Relaxed point defects in Sr2In2O5 (Ima2)

Each is one defect in a periodic cell, named by the atoms that it adds and removes. Nearby atoms may have rearranged, and its site needn't be the most stable one. Unless it was free, the lattice is the bulk crystal's, which may come from another functional.

One interstitial He atom (HeIn16O40Sr16), relaxed in r2SCAN with the lattice free:
73
Lattice="7.9314 3.0329 -2.9163 -0.0001 -12.1458 -0.015 -15.8633 -12.1532 -5.8566" pbc="T T T"
O -8.232 -19.714 -7.359
O -7.709 -16.734 -7.349
O -8.207 -13.634 -7.346
O -7.728 -10.663 -7.348
O -11.915 -18.935 -6.502
O -3.982 -17.497 -6.451
O -11.915 -12.871 -6.524
O -3.983 -11.428 -6.5
O -13.69 -15.654 -6.15
O -10.15 -15.661 -6.162
O -5.752 -14.71 -6.156
O -2.214 -14.708 -6.152
O -5.756 -8.643 -6.17
O -2.209 -8.64 -6.156
O -13.689 -21.711 -6.089
O -10.142 -9.566 -6.07
In -7.952 -15.182 -5.908
In -7.955 -9.11 -5.9
Sr -6.258 -18.378 -5.842
Sr -14.185 -18.066 -5.837
Sr -9.647 -18.067 -5.832
Sr -6.254 -12.298 -5.839
Sr -1.713 -12.298 -5.828
Sr -14.179 -11.995 -5.826
Sr -9.651 -11.992 -5.827
Sr -1.706 -6.232 -5.832
In -11.916 -14.797 -5.672
In -3.983 -9.492 -5.67
In -11.915 -20.844 -5.617
In -3.983 -15.556 -5.644
O -7.694 -16.662 -4.427
O -8.21 -13.696 -4.43
O 0.238 -13.709 -4.424
O -7.673 -10.592 -4.422
O -0.261 -10.593 -4.424
O -8.191 -7.618 -4.421
O 0.25 -7.636 -4.418
O -0.268 -4.525 -4.417
O -3.978 -15.895 -3.557
O -3.981 -9.818 -3.585
O 3.95 -8.369 -3.598
O 3.951 -2.378 -3.575
O -5.746 -12.626 -3.248
O -2.206 -12.61 -3.235
O 2.19 -11.693 -3.249
O -5.749 -6.55 -3.242
O -2.206 -6.559 -3.243
O 2.18 -5.6 -3.223
O 5.724 -5.606 -3.238
O 5.71 0.455 -3.237
In -7.944 -18.218 -2.994
In -7.942 -12.145 -2.992
In -0.002 -12.149 -2.991
In -0.017 -6.079 -2.982
Sr -6.25 -15.031 -2.912
Sr 1.676 -9.26 -2.913
Sr 6.23 -9.259 -2.921
Sr -6.246 -8.956 -2.902
Sr -1.711 -8.965 -2.905
Sr 1.673 -3.202 -2.892
Sr 6.227 -3.204 -2.894
Sr -1.709 -2.878 -2.898
In -3.983 -11.754 -2.76
In -3.976 -5.703 -2.755
In 3.951 -0.449 -2.768
In 3.952 -6.454 -2.738
He 3.951 -10.247 -1.908
O -0.238 -10.663 -1.503
O 0.247 -7.562 -1.503
O -0.265 -4.596 -1.496
O 0.233 -1.481 -1.488
In -0.012 -9.106 -0.056
In -0.029 -3.036 -0.057
